Relaxed point defects in HgGa2S4 (I-4)

Each is one defect in a periodic cell, named by the atoms that it adds and removes. Nearby atoms may have rearranged, and its site needn't be the most stable one. Unless it was free, the lattice is the bulk crystal's, which may come from another functional.

Ga in place of one S atom (Ga17Hg8S31, charge -2, atomic moments summing to 0.6 μB), loosely relaxed in r2SCAN+rVV10:
56
Lattice="-11.0818 0 0 0 -11.0818 0 -5.5409 -5.5409 10.2018" pbc="T T T"
Ga -2.731 -8.335 0.008
Hg -11.082 -5.688 0.003
Ga -2.767 -2.796 0.022
Hg -10.849 -10.812 0.14
Ga -8.199 -8.519 0.144
S -9.595 -4.006 1.346
S -7.057 -1.485 1.335
S -4.051 -9.603 1.39
S -6.952 -6.975 1.394
S -4.045 -4.067 1.423
S -1.572 -1.489 1.372
S -1.486 -7.131 1.468
Ga -9.205 -9.941 1.786
Ga -5.511 -8.27 2.535
Ga -5.573 -2.77 2.511
Ga -11.123 -2.722 2.456
Ga -10.986 -8.531 2.578
S -9.845 -12.291 3.667
S -4.312 -12.314 3.655
S -6.804 -9.771 3.726
S -4.246 -6.788 3.735
S -9.876 -6.701 3.682
S -6.839 -4.265 3.693
S -12.353 -4.232 3.68
S -12.501 -9.851 3.806
Hg -8.403 -8.198 5.014
Hg -2.806 -2.736 5.031
Ga -11.154 -11.076 5.128
Ga -5.553 -11.09 5.126
Ga -11.09 -5.484 5.109
Ga -5.551 -5.52 5.108
Hg -8.386 -2.762 5.073
Hg -2.829 -8.312 5.198
S -12.331 -12.423 6.529
S -6.798 -12.403 6.503
S -9.793 -9.826 6.478
S -12.323 -6.799 6.488
S -6.812 -6.823 6.492
S -9.829 -4.25 6.543
S -4.272 -4.246 6.492
S -4.3 -9.876 6.582
Ga -8.291 -11.098 7.631
Ga -13.844 -5.548 7.645
Ga -13.849 -11.159 7.698
Ga -8.317 -5.554 7.658
S -12.498 -15.079 8.641
S -15.136 -7.114 8.63
S -7.069 -15.13 8.757
S -9.554 -12.6 8.787
S -12.568 -9.581 8.761
S -7.032 -9.622 8.827
S -9.587 -7.108 8.77
S -15.033 -12.676 8.888
Hg -11.052 -11.071 10.138
Ga -13.895 -8.281 10.104
Hg -11.091 -5.513 10.071

Ga in place of one Hg atom (Ga17Hg7S32, charge +1), relaxed in r2SCAN+rVV10:
56
Lattice="-11.0818 0 0 0 -11.0818 0 -5.5409 -5.5409 10.2018" pbc="T T T"
Ga -2.744 -8.337 0.064
Ga -8.339 -2.745 0.062
S -9.732 -9.685 1.274
S -1.342 -1.397 1.274
S -4.031 -9.623 1.423
S -7.089 -7.078 1.391
S -1.511 -7.02 1.435
S -9.56 -4.066 1.438
S -3.979 -4.017 1.392
S -7.041 -1.466 1.418
Ga -5.553 -8.329 2.54
Ga -5.515 -2.756 2.532
Ga -11.139 -8.34 2.574
Ga -11.021 -2.743 2.571
S -4.277 -6.781 3.643
S -6.805 -4.281 3.646
S -9.785 -12.295 3.709
S -4.254 -12.31 3.677
S -12.383 -9.853 3.72
S -6.829 -9.84 3.686
S -9.833 -6.838 3.689
S -12.333 -4.235 3.694
Hg -2.77 -13.811 5.085
Ga -11.084 -11.082 5.148
Ga -5.545 -11.084 5.116
Hg -8.322 -8.34 5.087
Hg -2.813 -8.297 5.057
Ga -11.085 -5.543 5.119
Ga -5.541 -5.535 5.073
Hg -8.282 -2.765 5.051
S -6.783 -12.386 6.528
S -4.289 -9.786 6.52
S -6.761 -6.852 6.486
S -12.394 -6.805 6.523
S -9.762 -4.283 6.511
S -4.31 -4.228 6.485
S -12.337 -12.36 6.556
S -9.817 -9.812 6.552
Ga -8.274 -5.601 7.624
Ga -13.884 -5.478 7.623
Ga -13.862 -11.063 7.656
Ga -8.293 -11.102 7.661
S -12.57 -15.089 8.76
S -15.151 -12.587 8.781
S -9.542 -12.636 8.821
S -7.015 -9.56 8.777
S -12.622 -9.514 8.812
S -9.592 -7.058 8.77
S -6.936 -15.272 8.93
S -15.227 -6.884 8.93
Ga -13.875 -13.873 10.156
Hg -11.09 -11.077 10.175
Hg -5.548 -11.074 10.186
Ga -8.29 -8.286 10.162
Hg -11.09 -5.534 10.157
Ga -5.54 -5.539 10.197

Ga in place of one Hg atom (Ga17Hg7S32, charge -1), relaxed in r2SCAN+rVV10:
56
Lattice="-11.0818 0 0 0 -11.0818 0 -5.5409 -5.5409 10.2018" pbc="T T T"
Ga -2.854 -2.824 0.029
Ga -10.915 -0.253 0.406
S -9.621 -4.001 1.349
S -4.039 -9.573 1.395
S -9.496 -9.422 1.44
S -7.042 -6.991 1.41
S -1.512 -6.983 1.392
S -4.1 -4.11 1.418
S -7.065 -1.494 1.361
S -1.791 -1.609 1.565
Ga -5.545 -8.298 2.531
Ga -11.044 -8.214 2.526
Ga -11.181 -2.782 2.504
Ga -5.579 -2.776 2.525
S -9.857 -12.348 3.632
S -4.313 -12.332 3.68
S -12.327 -9.755 3.653
S -6.813 -9.819 3.683
S -4.285 -6.779 3.69
S -9.778 -6.724 3.71
S -6.847 -4.27 3.705
S -12.317 -4.327 3.755
Hg -8.312 -8.291 5.043
Hg -2.792 -2.78 5.011
Hg -8.365 -13.823 5.067
Ga -11.088 -11.063 5.056
Ga -5.559 -11.083 5.114
Hg -13.831 -8.263 5.074
Ga -5.553 -5.525 5.115
Ga -11.012 -5.518 5.192
S -12.355 -12.343 6.448
S -6.806 -12.377 6.517
S -9.81 -9.816 6.473
S -4.278 -9.784 6.48
S -12.313 -6.803 6.533
S -6.786 -6.837 6.505
S -4.278 -4.239 6.496
S -9.742 -4.256 6.605
Ga -8.314 -11.093 7.632
Ga -13.832 -11.046 7.607
Ga -13.856 -5.526 7.642
Ga -8.222 -5.552 7.739
S -15.11 -12.562 8.739
S -15.128 -7.056 8.681
S -12.586 -15.068 8.777
S -9.532 -12.65 8.763
S -12.558 -9.573 8.777
S -7.083 -9.547 8.78
S -9.602 -7.075 8.778
S -6.902 -15.296 9.003
Hg -5.546 -11.073 10.114
Ga -13.879 -8.282 10.12
Hg -11.081 -5.523 10.147
Ga -8.229 -13.898 10.189
Ga -13.839 -13.776 10.19
Hg -11.058 -11.149 10.157

One Hg vacancy (Ga32Hg15S64, charge -2), relaxed in r2SCAN+rVV10:
111
Lattice="0 -11.0818 -10.2018 -11.0818 0 -10.2018 11.0818 0 -10.2018" pbc="T T T"
S -1.259 -9.828 -26.928
Ga -5.555 -11.079 -25.479
Ga -0.001 -5.545 -25.502
S -4.276 -9.791 -24.094
S 1.264 -9.804 -24.097
S -1.271 -6.819 -24.098
Ga 2.775 -11.08 -22.963
Ga -2.775 -5.54 -22.945
Ga 8.384 -11.045 -22.844
S -1.504 -9.566 -21.811
S 4.042 -9.578 -21.8
S -7.052 -9.539 -21.82
S -4.052 -7.057 -21.807
S 1.493 -7.056 -21.809
S -1.525 -4.033 -21.799
Hg -5.599 -11.066 -20.438
Ga -2.776 -8.307 -20.389
Ga 2.773 -8.306 -20.396
Hg -5.541 -5.541 -20.378
Hg 0.021 -5.484 -20.421
Ga -8.362 -8.377 -20.335
Ga -2.721 -2.704 -20.337
S -9.681 -9.673 -19.129
S -1.4 -1.413 -19.128
S -4.035 -9.597 -18.997
S 1.507 -9.586 -18.994
S 7.045 -9.57 -19.005
S -7.054 -7.043 -18.984
S -1.499 -7.029 -19.003
S 4.032 -7.02 -19
S -4.029 -4.036 -18.985
S 1.528 -4.038 -18.981
Ga -0.044 -2.711 -17.955
Ga -5.541 -8.313 -17.854
Ga 5.542 -8.308 -17.871
Ga -0.003 -8.307 -17.85
S -6.801 -9.837 -16.706
S -1.267 -9.825 -16.705
S 4.272 -9.82 -16.71
S -9.838 -6.807 -16.728
S -4.265 -6.808 -16.695
S 1.279 -6.8 -16.71
S 6.809 -6.795 -16.71
S -6.815 -4.273 -16.695
S -1.244 -4.275 -16.727
S 4.272 -4.286 -16.71
S 1.261 -1.251 -16.724
S -4.279 -1.244 -16.706
Hg -8.331 -8.307 -15.37
Hg 8.34 -8.325 -15.361
Hg -2.752 -2.776 -15.369
Hg 2.741 -2.756 -15.36
Hg -2.777 -8.335 -15.282
Hg 2.753 -8.347 -15.302
Ga -5.541 -5.541 -15.288
Ga 0 -5.535 -15.3
Ga 5.543 -5.538 -15.293
Hg -8.306 -2.747 -15.282
Ga -0.001 0.001 -15.308
Ga 5.556 -0.002 -15.276
S -4.257 -9.833 -13.863
S 1.255 -9.804 -13.877
S -6.817 -6.823 -13.9
S -1.25 -6.82 -13.886
S 4.278 -6.817 -13.9
S -9.834 -4.26 -13.885
S -4.266 -4.257 -13.9
S 1.27 -4.261 -13.895
S 6.805 -4.26 -13.895
S -1.266 -1.276 -13.896
S 4.275 -1.29 -13.892
S -6.825 -1.247 -13.864
Ga -8.315 -5.535 -12.751
Ga -2.767 -5.545 -12.752
Ga -2.776 0 -12.76
Ga 2.774 -5.54 -12.745
Ga -8.383 -0.036 -12.643
S -4.014 -7.067 -11.607
S 1.526 -7.047 -11.597
S -7.066 -4.014 -11.607
S -1.492 -4.025 -11.606
S 4.051 -4.025 -11.604
S -4.041 -1.503 -11.599
S 1.505 -1.515 -11.609
S 7.052 -1.542 -11.621
S -1.395 -9.699 -11.461
S -9.686 -1.38 -11.459
Hg -5.54 -5.541 -10.282
Ga -2.685 -8.375 -10.246
Hg -0.023 -5.598 -10.218
Ga -2.774 -2.776 -10.194
Ga 2.775 -2.775 -10.187
Ga -8.396 -2.705 -10.246
Hg 0 0 -10.227
Hg 5.598 -0.018 -10.238
S -1.531 -7.04 -8.777
S -4.034 -4.06 -8.797
S 1.496 -4.052 -8.802
S -7.046 -1.51 -8.8
S -1.508 -1.494 -8.791
S 4.033 -1.484 -8.795
Ga 0.045 -8.37 -7.758
Ga -5.543 -2.773 -7.668
Ga 5.541 -2.767 -7.653
Ga 0.004 -2.773 -7.648
S -1.279 -4.281 -6.51
S -4.271 -1.262 -6.508
S 1.27 -1.256 -6.503
Hg -2.754 -2.736 -5.099
Ga 0 0 -5.069
S -1.256 -1.277 -3.676
